Relaxed crystal structures

Mg2Al2Se4S (P3m1), relaxed in r2SCAN+rVV10:
{"group": "P3m1", "cell": {"a": 3.844, "c": 15.858}, "sites": [["Se", "1a", 0, 0, 0], ["Mg", "1b", "1/3", "2/3", 0.1], ["Se", "1c", "2/3", "1/3", 0.1904], ["Al", "1c", "2/3", "1/3", 0.3343], ["Se", "1b", "1/3", "2/3", 0.4017], ["Mg", "1c", "2/3", "1/3", 0.899], ["S", "1b", "1/3", "2/3", 0.8171], ["Al", "1b", "1/3", "2/3", 0.6805], ["Se", "1c", "2/3", "1/3", 0.6135]]}

Mg2In2Te2Se3 (P-3m1), relaxed in r2SCAN+rVV10:
{"group": "P-3m1", "cell": {"a": 4.16, "c": 16.988}, "sites": [["Mg", "2d", "1/3", "2/3", 0.0915], ["In", "2d", "1/3", "2/3", 0.6863], ["Te", "2d", "1/3", "2/3", 0.3985], ["Se", "1a", 0, 0, 0], ["Se", "2d", "1/3", "2/3", 0.8336]]}
